Relaxed structures from a DFT study of a Si dangling bond (backed by two C and one N) near the interface of nitrided SiO2 on 4H-SiC(11-20)

They can include metastable forms and reference structures, such as a clean host or a free molecule. Learned potentials proposed many of the starting structures, and made any amorphous part.

A reaction's end (C68H5N12O60Si107, charge +1), relaxed in r2SCAN:
252
Lattice="10.6618 0 0 0 10.0772 0 0.2082 1.0451 27.3764" pbc="T T T"
Si 2.65 0.166 0.633
C 2.729 2.127 0.569
Si 8.01 0.402 0.743
Si 0.967 2.88 0.672
Si 9.944 5.386 0.682
Si 6.193 7.815 0.72
C 6.301 9.689 0.705
Si 6.273 2.856 0.792
N 0.875 4.635 0.837
Si 4.589 5.289 0.782
Si 0.93 7.845 0.769
N 1.006 9.616 0.838
N 7.858 2.153 0.908
N 6.212 4.607 0.895
N 4.615 7.041 0.902
N 10.007 7.137 0.891
C 0.041 2.127 2.13
C 8.934 4.669 2.121
C 3.623 9.656 2.139
Si 0.075 0.237 2.179
Si 5.381 0.263 2.211
C 5.351 2.147 2.247
Si 3.591 2.749 2.222
Si 8.909 2.781 2.184
C 3.583 4.643 2.218
Si 1.819 5.273 2.204
Si 7.163 5.285 2.203
C 1.871 7.155 2.209
C 7.203 7.172 2.152
Si 3.645 7.748 2.217
Si 8.977 7.798 2.184
C 8.964 9.7 2.156
Si 2.72 0.219 3.725
Si 8.07 0.249 3.743
C 2.695 2.119 3.73
Si 0.921 2.756 3.733
C 0.934 4.647 3.743
Si 9.82 5.285 3.732
C 9.829 7.185 3.747
Si 6.298 7.799 3.74
C 0.94 9.687 3.738
C 6.288 9.691 3.732
C 8.066 2.152 3.751
Si 6.274 2.769 3.772
C 6.285 4.662 3.759
Si 4.496 5.275 3.77
C 4.516 7.175 3.767
Si 0.955 7.793 3.757
Si 0.06 0.24 5.289
Si 5.395 0.24 5.281
C 0.051 2.134 5.275
C 5.382 2.136 5.291
Si 3.602 2.753 5.286
Si 8.939 2.763 5.296
C 3.604 4.642 5.291
C 8.939 4.652 5.273
Si 1.827 5.275 5.29
Si 7.164 5.285 5.296
C 1.841 7.172 5.285
C 7.175 7.178 5.277
Si 3.62 7.797 5.298
Si 8.949 7.801 5.291
C 3.615 9.686 5.268
C 8.946 9.69 5.279
C 2.717 2.134 6.823
C 8.049 2.139 6.829
Si 0.941 2.759 6.823
Si 6.271 2.763 6.831
C 0.942 4.647 6.823
C 6.274 4.652 6.828
Si 4.497 5.278 6.832
Si 9.83 5.282 6.822
C 4.503 7.175 6.83
C 9.836 7.176 6.821
Si 0.95 7.798 6.826
Si 6.28 7.801 6.82
C 0.948 9.687 6.827
C 6.278 9.689 6.815
Si 2.723 10.318 6.823
Si 8.055 10.322 6.825
C 7.171 7.177 8.349
C 5.381 2.139 8.357
C 10.714 2.135 8.359
Si 3.605 2.761 8.371
Si 8.938 2.76 8.373
C 3.607 4.649 8.364
C 8.939 4.649 8.358
Si 1.83 5.279 8.364
Si 7.165 5.284 8.365
C 1.839 7.174 8.354
Si 3.615 7.8 8.37
Si 8.947 7.799 8.36
C 3.611 9.69 8.361
C 8.945 9.688 8.36
Si 5.388 10.322 8.355
Si 10.721 10.318 8.376
C 2.713 2.137 9.914
C 8.044 2.137 9.911
Si 0.933 2.755 9.907
Si 6.267 2.765 9.895
C 0.939 4.644 9.897
C 6.274 4.654 9.899
Si 4.499 5.283 9.901
Si 9.824 5.277 9.902
C 4.51 7.18 9.905
C 9.84 7.172 9.89
Si 0.956 7.796 9.895
Si 6.287 7.803 9.889
C 0.948 9.685 9.923
C 6.279 9.69 9.882
Si 2.724 10.318 9.913
Si 8.057 10.32 9.903
C 5.383 2.15 11.425
C 10.705 2.131 11.442
C 8.925 4.642 11.446
C 3.619 4.658 11.437
Si 1.834 5.269 11.431
Si 7.152 5.288 11.44
C 1.85 7.176 11.416
C 7.179 7.184 11.417
Si 8.966 7.801 11.428
C 8.941 9.693 11.443
Si 5.399 10.325 11.416
Si 8.921 2.748 11.465
Si 3.594 2.767 11.459
Si 3.631 7.801 11.451
C 3.612 9.698 11.457
Si 10.719 10.31 11.477
C 2.667 2.146 13.041
C 8.02 2.128 13.042
Si 0.891 2.724 13.012
Si 6.252 2.774 12.982
C 0.931 4.627 12.977
C 6.266 4.663 13.017
Si 4.481 5.292 12.999
Si 9.845 5.285 12.958
C 4.554 7.174 13.016
C 9.889 7.172 12.959
Si 0.996 7.79 12.975
Si 6.319 7.8 12.977
C 6.293 9.694 12.954
Si 2.706 10.339 13.008
Si 8.07 10.3 13.012
C 0.952 9.678 13.079
N 2.014 7.108 14.242
N 10.575 2.007 14.326
N 5.224 2.146 14.259
N 3.492 4.628 14.316
N 7.322 7.141 14.278
N 9.009 9.581 14.35
Si 1.881 5.372 14.412
Si 8.936 7.819 14.438
Si 5.347 10.46 14.371
Si 8.991 2.767 14.538
Si 3.643 2.876 14.469
C 8.997 4.67 14.544
Si 7.241 5.381 14.464
Si 3.589 7.823 14.48
C 3.651 9.688 14.485
Si 10.597 10.332 14.56
H 3.14 10.045 15.39
O 6.349 10.127 15.586
O 0.917 5.154 15.733
H 8.412 2.273 15.807
O 6.465 4.928 15.811
O 9.642 7.112 15.752
Si 9.977 5.501 15.911
O 4.184 7.317 15.908
O 3.145 2.521 16.001
O 0.436 9.901 16.083
O 4.158 4.683 17.134
Si 5.742 5.049 17.229
Si 6.397 10.016 17.163
Si 3.339 3.321 17.411
O 9.53 5.049 17.406
Si 4.643 7.592 17.427
O 5.143 9.115 17.631
O 7.782 9.338 17.584
Si 0.525 9.976 17.709
O 6.416 1.403 17.799
O 5.843 6.562 17.775
O 0.374 1.446 18.133
O 1.903 3.58 18.086
O 6.409 3.999 18.257
O 1.956 9.453 18.259
O 4.217 2.504 18.517
O 3.427 7.34 18.467
O 10.085 9.146 18.583
Si 5.826 2.567 18.718
Si 0.936 2.669 18.999
Si 9.867 5.028 18.98
Si 8.526 9.282 19.005
O 0.423 6.064 19.297
Si 2.745 8.521 19.322
O 10.33 3.553 19.461
O 7.88 8.025 19.794
O 8.619 5.489 19.919
O 8.261 10.583 19.952
O 3.937 9.337 20.053
O 6.295 2.334 20.237
O 1.807 2.155 20.275
O 1.78 7.935 20.494
Si 0.652 6.813 20.712
Si 8.425 6.869 20.764
Si 7.201 1.206 20.959
O 9.894 7.41 21.234
Si 4.56 9.762 21.469
O 6.134 10.158 21.476
Si 2.35 1.821 21.726
O 3.706 0.995 21.888
O 1.035 5.731 21.877
O 7.461 6.633 22.036
O 8.064 1.959 22.121
O 1.13 1.049 22.496
O 4.298 8.554 22.514
O 2.666 3.142 22.636
O 9.7 4.114 22.666
O 7.007 4.221 22.934
Si 8.326 3.279 23.025
Si 10.826 5.205 23.133
Si 6.838 5.799 23.287
O 5.292 6.287 23.558
Si 4.931 7.868 23.825
O 10.167 6.396 23.966
O 6.383 8.517 24.045
Si 0.946 10.797 24.039
Si 2.367 3.526 24.143
O 1.235 4.629 24.223
O 1.955 9.686 24.529
O 10.099 10.707 24.476
O 8.586 2.786 24.561
O 7.685 5.986 24.667
O 1.501 2.173 24.839
O 7.508 10.521 25.011
O 3.604 3.711 25.109
Si 9.085 6.671 25.119
O 3.993 8.229 25.114
O 8.87 8.273 25.054
Si 8.825 1.333 25.204
Si 7.402 8.925 25.2
H 1.041 2.44 25.671
Si 2.874 9.189 25.785
O 9.544 6.121 26.569
O 6.881 8.392 26.621
O 3.398 10.521 26.611
Si 4.06 3.992 26.652
O 9.155 1.323 26.773
O 5.606 3.47 26.831
H 0.455 3.559 26.777
O 4.113 5.619 26.84
O 1.871 8.393 26.767
H 5.97 11.085 27.194

A reaction's end (C68H5N12O60Si107, charge +1), relaxed in r2SCAN:
252
Lattice="10.6618 0 0 0 10.0772 0 0.2082 1.0451 27.3764" pbc="T T T"
C 2.706 2.13 0.531
Si 2.63 0.145 0.594
Si 8.015 0.407 0.717
Si 9.921 5.39 0.682
Si 6.196 7.819 0.708
C 6.304 9.695 0.69
Si 1.059 2.923 0.835
Si 6.261 2.864 0.773
N 0.872 4.629 0.841
Si 4.586 5.299 0.77
Si 0.931 7.835 0.758
N 0.996 9.601 0.84
N 7.849 2.164 0.9
N 6.206 4.613 0.891
N 4.619 7.046 0.905
N 10.005 7.129 0.894
C 0.024 2.119 2.111
C 8.927 4.672 2.124
C 3.614 9.667 2.122
C 8.958 9.705 2.149
Si 0.072 0.216 2.171
Si 5.377 0.264 2.195
C 5.344 2.15 2.234
Si 3.596 2.761 2.225
Si 8.883 2.79 2.18
C 3.581 4.65 2.215
Si 1.829 5.296 2.221
Si 7.153 5.293 2.199
C 1.868 7.163 2.214
C 7.199 7.177 2.151
Si 3.645 7.759 2.209
Si 8.972 7.801 2.182
Si 2.718 0.221 3.715
Si 8.064 0.25 3.737
C 2.69 2.124 3.724
C 8.059 2.155 3.746
C 0.929 4.653 3.742
Si 9.812 5.293 3.734
C 9.825 7.191 3.746
Si 6.294 7.805 3.737
C 0.935 9.693 3.736
C 6.281 9.698 3.723
Si 0.924 2.765 3.752
Si 6.265 2.774 3.767
C 6.28 4.666 3.756
Si 4.494 5.285 3.77
C 4.511 7.183 3.764
Si 0.951 7.799 3.76
Si 0.054 0.241 5.288
Si 5.391 0.244 5.276
C 0.042 2.137 5.271
C 5.378 2.14 5.285
Si 3.6 2.759 5.287
Si 8.929 2.769 5.295
C 3.599 4.648 5.288
C 8.934 4.657 5.272
Si 1.824 5.283 5.295
Si 7.158 5.291 5.296
C 1.836 7.178 5.285
C 7.17 7.184 5.274
Si 3.616 7.803 5.296
Si 8.943 7.806 5.291
C 3.61 9.693 5.262
C 8.94 9.695 5.274
C 2.712 2.139 6.819
C 8.044 2.143 6.826
Si 0.937 2.764 6.826
Si 6.266 2.768 6.83
C 0.937 4.651 6.821
C 6.27 4.656 6.825
Si 4.493 5.284 6.834
Si 9.825 5.287 6.824
C 4.499 7.18 6.827
C 9.831 7.18 6.819
Si 0.945 7.803 6.828
Si 6.276 7.805 6.819
C 0.943 9.692 6.824
C 6.273 9.694 6.81
Si 2.718 10.322 6.82
Si 8.05 10.325 6.824
C 7.167 7.181 8.347
C 5.377 2.143 8.354
C 10.71 2.138 8.356
Si 3.602 2.765 8.372
Si 8.933 2.764 8.373
C 3.602 4.653 8.362
C 8.935 4.652 8.357
Si 1.827 5.284 8.366
Si 7.16 5.288 8.366
C 1.835 7.178 8.353
Si 3.611 7.805 8.371
Si 8.942 7.803 8.362
C 3.606 9.694 8.358
C 8.941 9.692 8.357
Si 5.384 10.326 8.355
Si 10.716 10.322 8.376
C 2.709 2.14 9.912
C 8.041 2.141 9.909
Si 0.93 2.759 9.908
Si 6.264 2.768 9.896
C 0.935 4.648 9.896
C 6.27 4.657 9.897
Si 4.495 5.286 9.903
Si 9.82 5.28 9.905
C 4.507 7.183 9.903
C 9.836 7.175 9.888
Si 0.952 7.799 9.896
Si 6.283 7.806 9.89
C 0.944 9.689 9.921
C 6.276 9.694 9.88
Si 2.72 10.321 9.914
Si 8.053 10.323 9.904
C 10.702 2.133 11.441
C 5.38 2.152 11.423
C 8.921 4.645 11.446
C 3.616 4.661 11.435
Si 1.831 5.272 11.433
Si 7.148 5.291 11.441
C 1.847 7.179 11.414
C 7.175 7.187 11.415
Si 8.962 7.804 11.43
C 8.938 9.696 11.441
Si 5.397 10.328 11.418
Si 3.591 2.769 11.461
Si 8.918 2.751 11.467
Si 3.628 7.804 11.453
C 3.609 9.7 11.455
Si 10.716 10.313 11.479
C 2.665 2.149 13.04
C 8.018 2.13 13.041
Si 0.889 2.725 13.015
Si 6.25 2.775 12.984
C 0.929 4.629 12.977
C 6.264 4.665 13.016
Si 4.479 5.294 13.001
Si 9.842 5.287 12.962
C 4.551 7.177 13.016
C 9.886 7.175 12.958
Si 0.993 7.792 12.976
Si 6.317 7.802 12.979
C 6.291 9.697 12.953
Si 2.704 10.341 13.009
Si 8.068 10.303 13.014
C 0.949 9.681 13.076
N 2.012 7.109 14.238
N 10.573 2.007 14.325
N 5.223 2.146 14.258
N 3.49 4.629 14.313
N 7.321 7.142 14.275
N 9.008 9.583 14.348
Si 1.88 5.374 14.414
Si 8.934 7.821 14.441
Si 5.346 10.459 14.377
Si 8.99 2.769 14.542
Si 3.642 2.877 14.474
C 8.996 4.672 14.547
Si 7.239 5.382 14.468
Si 3.587 7.825 14.484
C 3.648 9.691 14.485
Si 10.598 10.331 14.565
H 3.138 10.047 15.39
O 6.349 10.116 15.585
O 0.917 5.156 15.731
O 9.642 7.113 15.749
H 8.408 2.272 15.807
O 6.455 4.927 15.806
Si 9.977 5.502 15.92
O 4.178 7.318 15.909
O 3.143 2.521 15.999
O 0.445 9.887 16.076
O 4.153 4.68 17.132
Si 5.737 5.047 17.231
Si 6.393 10.01 17.168
Si 3.335 3.318 17.418
O 9.538 5.055 17.413
Si 4.638 7.591 17.432
O 5.131 9.118 17.627
O 7.77 9.32 17.592
Si 0.531 9.961 17.71
O 6.418 1.405 17.784
O 5.842 6.563 17.767
O 0.383 1.435 18.112
O 1.898 3.571 18.085
O 6.409 3.996 18.251
O 1.955 9.429 18.266
O 4.221 2.499 18.512
O 3.428 7.328 18.471
O 10.082 9.133 18.569
Si 5.831 2.562 18.715
Si 0.936 2.648 19.002
Si 9.872 5.009 18.992
Si 8.529 9.27 19.009
O 0.438 6.023 19.328
Si 2.744 8.503 19.34
O 10.315 3.522 19.446
O 7.899 8.014 19.807
O 8.617 5.476 19.917
O 8.267 10.578 19.943
O 3.936 9.318 20.067
O 6.308 2.328 20.228
O 1.805 2.13 20.264
O 1.788 7.902 20.506
Si 0.67 6.773 20.746
Si 8.44 6.851 20.773
Si 7.207 1.196 20.956
O 9.908 7.374 21.251
Si 4.56 9.778 21.475
O 6.144 10.145 21.462
Si 2.343 1.818 21.734
O 3.739 1.033 21.861
O 1.062 5.702 21.914
O 7.471 6.617 22.042
O 8.06 1.947 22.123
O 1.167 0.968 22.474
O 4.307 8.581 22.539
O 2.623 3.164 22.61
O 9.687 4.112 22.64
O 7.006 4.205 22.948
Si 8.332 3.267 23.023
Si 0.185 5.148 23.156
Si 6.844 5.785 23.29
O 5.311 6.298 23.565
Si 4.951 7.877 23.834
O 10.193 6.357 23.981
O 6.404 8.529 24.057
Si 1.027 10.828 24.063
Si 2.312 3.376 24.173
O 1.181 4.517 24.275
O 1.922 9.577 24.518
O 10.144 10.693 24.454
O 8.608 2.78 24.56
O 7.694 5.972 24.674
O 1.647 2.05 24.828
O 3.597 3.745 25.071
Si 9.1 6.649 25.108
O 4.023 8.212 25.139
O 8.895 8.248 25.073
O 7.568 10.514 25.052
Si 8.902 1.325 25.185
Si 7.436 8.921 25.203
Si 2.86 9.158 25.759
H 0.347 3.921 26.396
Si 4.05 4.013 26.588
O 9.558 6.088 26.572
O 6.904 8.383 26.628
O 3.394 10.483 26.612
O 9.197 1.369 26.778
H 10.714 3.323 26.784
O 5.586 3.48 26.824
O 4.1 5.632 26.84
O 1.891 8.358 26.79
H 5.972 11.083 27.175

A reaction's end (C68H5N12O60Si107, charge +1), relaxed in r2SCAN:
252
Lattice="10.6618 0 0 0 10.0772 0 0.2082 1.0451 27.3764" pbc="T T T"
Si 2.638 0.165 0.609
C 2.728 2.131 0.561
Si 8.017 0.403 0.734
Si 0.965 2.89 0.661
Si 9.951 5.39 0.701
Si 6.2 7.819 0.715
C 6.305 9.692 0.699
Si 6.275 2.856 0.787
N 0.883 4.649 0.845
Si 4.592 5.292 0.782
Si 0.934 7.842 0.775
N 1.006 9.606 0.844
N 7.86 2.155 0.902
N 6.216 4.61 0.89
N 4.623 7.043 0.899
N 10.007 7.137 0.893
C 0.042 2.129 2.121
C 8.935 4.67 2.125
C 3.622 9.661 2.127
Si 0.077 0.237 2.173
Si 5.38 0.265 2.203
C 5.352 2.149 2.241
Si 3.591 2.75 2.215
Si 8.911 2.78 2.179
C 3.586 4.645 2.217
Si 1.825 5.28 2.211
Si 7.164 5.288 2.201
C 1.876 7.158 2.217
C 7.205 7.174 2.15
Si 3.648 7.756 2.212
Si 8.978 7.802 2.186
C 8.964 9.703 2.156
Si 2.721 0.221 3.716
Si 8.071 0.251 3.74
C 2.696 2.121 3.725
C 8.067 2.154 3.748
Si 0.922 2.757 3.727
C 0.936 4.648 3.744
Si 9.823 5.288 3.734
C 9.831 7.188 3.748
Si 6.299 7.802 3.738
C 0.94 9.691 3.737
C 6.288 9.694 3.727
Si 6.274 2.771 3.767
C 6.287 4.664 3.757
Si 4.498 5.279 3.768
C 4.518 7.179 3.764
Si 0.958 7.798 3.759
Si 0.061 0.242 5.286
Si 5.396 0.243 5.277
C 0.051 2.137 5.271
C 5.383 2.138 5.287
Si 3.603 2.755 5.281
Si 8.94 2.765 5.292
C 3.605 4.644 5.289
C 8.94 4.654 5.273
Si 1.828 5.277 5.289
Si 7.165 5.287 5.294
C 1.842 7.174 5.286
C 7.176 7.181 5.275
Si 3.621 7.8 5.295
Si 8.95 7.804 5.29
C 3.615 9.689 5.264
C 8.947 9.692 5.277
C 2.718 2.136 6.82
C 8.05 2.141 6.827
Si 0.942 2.761 6.819
Si 6.272 2.765 6.827
C 0.943 4.649 6.822
C 6.275 4.654 6.826
Si 4.498 5.281 6.83
Si 9.831 5.284 6.821
C 4.505 7.177 6.828
C 9.837 7.178 6.821
Si 0.951 7.8 6.825
Si 6.281 7.803 6.817
C 0.948 9.689 6.825
C 6.278 9.691 6.812
Si 2.723 10.32 6.818
Si 8.056 10.323 6.822
C 7.172 7.178 8.347
C 5.382 2.14 8.355
C 10.715 2.136 8.357
Si 3.606 2.763 8.368
Si 8.939 2.762 8.37
C 3.608 4.651 8.362
C 8.94 4.65 8.357
Si 1.832 5.281 8.362
Si 7.165 5.285 8.363
C 1.84 7.176 8.354
Si 3.616 7.802 8.368
Si 8.948 7.801 8.358
C 3.611 9.692 8.359
C 8.946 9.69 8.358
Si 5.389 10.324 8.352
Si 10.722 10.32 8.373
C 2.714 2.138 9.912
C 8.045 2.139 9.909
Si 0.934 2.757 9.904
Si 6.268 2.766 9.893
C 0.94 4.646 9.896
C 6.274 4.655 9.897
Si 4.5 5.285 9.899
Si 9.825 5.278 9.9
C 4.511 7.181 9.905
C 9.84 7.173 9.889
Si 0.957 7.798 9.893
Si 6.288 7.804 9.887
C 0.949 9.687 9.921
C 6.28 9.692 9.881
Si 2.725 10.319 9.91
Si 8.057 10.322 9.9
C 10.706 2.132 11.44
C 5.384 2.151 11.423
C 8.925 4.643 11.444
C 3.621 4.66 11.436
Si 1.835 5.27 11.429
Si 7.152 5.289 11.437
C 1.851 7.177 11.415
C 7.179 7.186 11.416
Si 8.966 7.802 11.425
C 8.942 9.694 11.441
Si 5.4 10.327 11.414
Si 8.922 2.749 11.462
Si 3.595 2.768 11.456
Si 3.631 7.802 11.451
C 3.613 9.699 11.456
Si 10.719 10.312 11.474
C 2.668 2.147 13.038
C 8.021 2.129 13.04
Si 0.893 2.724 13.01
Si 6.253 2.774 12.98
C 0.932 4.628 12.976
C 6.267 4.664 13.015
Si 4.483 5.293 12.998
Si 9.845 5.286 12.955
C 4.554 7.176 13.021
C 9.889 7.173 12.957
Si 0.996 7.79 12.972
Si 6.32 7.801 12.976
C 6.294 9.696 12.954
Si 2.707 10.34 13.004
Si 8.07 10.301 13.009
C 0.952 9.679 13.075
N 2.013 7.108 14.241
N 10.577 2.006 14.325
N 5.227 2.145 14.26
N 3.494 4.629 14.315
N 7.324 7.141 14.276
N 9.009 9.582 14.348
Si 1.883 5.373 14.409
Si 8.937 7.82 14.435
Si 5.347 10.459 14.372
Si 8.992 2.767 14.535
Si 3.645 2.876 14.466
C 8.998 4.67 14.542
Si 7.242 5.383 14.46
Si 3.587 7.826 14.484
C 3.649 9.691 14.483
Si 10.598 10.331 14.554
H 3.139 10.049 15.387
O 6.339 10.111 15.592
O 0.92 5.155 15.731
H 8.413 2.274 15.805
O 6.459 4.933 15.805
O 9.643 7.112 15.75
Si 9.98 5.502 15.904
O 4.163 7.333 15.927
O 3.144 2.525 15.998
O 0.437 9.888 16.075
O 4.153 4.691 17.136
Si 5.738 5.055 17.224
Si 6.39 10.014 17.17
Si 3.337 3.325 17.407
O 9.537 5.051 17.403
Si 4.64 7.6 17.442
O 7.766 9.32 17.597
O 5.134 9.125 17.656
Si 0.525 9.962 17.7
O 6.426 1.407 17.792
O 5.845 6.569 17.771
O 0.385 1.434 18.117
O 1.901 3.578 18.085
O 6.408 4.004 18.249
O 1.946 9.422 18.258
O 4.22 2.505 18.507
O 3.448 7.341 18.509
O 10.082 9.141 18.58
Si 5.829 2.571 18.708
Si 0.937 2.654 18.991
Si 9.863 5.004 18.974
Si 8.527 9.278 19.009
O 0.432 6.02 19.323
Si 2.739 8.522 19.343
O 10.318 3.526 19.449
O 7.917 8.019 19.821
O 8.612 5.469 19.906
O 8.256 10.581 19.95
O 3.885 9.381 20.09
O 6.299 2.34 20.227
O 1.801 2.146 20.268
O 1.777 7.909 20.51
Si 0.67 6.775 20.727
Si 8.427 6.837 20.769
Si 7.19 1.202 20.95
O 9.905 7.317 21.29
Si 4.536 9.808 21.495
O 6.12 10.161 21.464
Si 2.319 1.826 21.735
O 3.73 1.078 21.91
O 1.078 5.693 21.912
O 7.461 6.599 22.036
O 8.043 1.946 22.123
O 1.152 0.972 22.476
O 4.287 8.599 22.544
O 2.55 3.202 22.618
O 9.665 4.105 22.62
Si 8.294 3.253 23.035
O 6.983 4.204 22.955
Si 10.76 5.192 23.072
Si 6.821 5.788 23.293
O 5.29 6.306 23.554
Si 4.934 7.889 23.838
O 10.201 6.321 24.034
O 6.394 8.527 24.047
Si 1.008 10.805 24.065
Si 2.38 3.302 24.2
O 1.182 4.535 24.282
O 10.129 10.695 24.447
O 1.927 9.579 24.513
O 8.622 2.788 24.558
O 7.688 5.966 24.665
O 1.626 2.044 24.826
O 8.878 8.254 25.029
O 7.555 10.53 25.001
O 3.6 3.76 25.094
Si 9.067 6.662 25.141
O 4.011 8.215 25.139
Si 8.893 1.326 25.2
H 0.862 4.74 25.185
Si 7.421 8.941 25.194
Si 2.859 9.17 25.779
Si 4.061 3.994 26.649
O 9.563 6.107 26.575
O 6.912 8.402 26.618
O 3.392 10.499 26.604
O 9.172 1.321 26.778
O 5.608 3.474 26.822
H 0.459 3.661 26.753
O 4.113 5.622 26.84
O 1.881 8.367 26.786
H 5.973 11.086 27.186
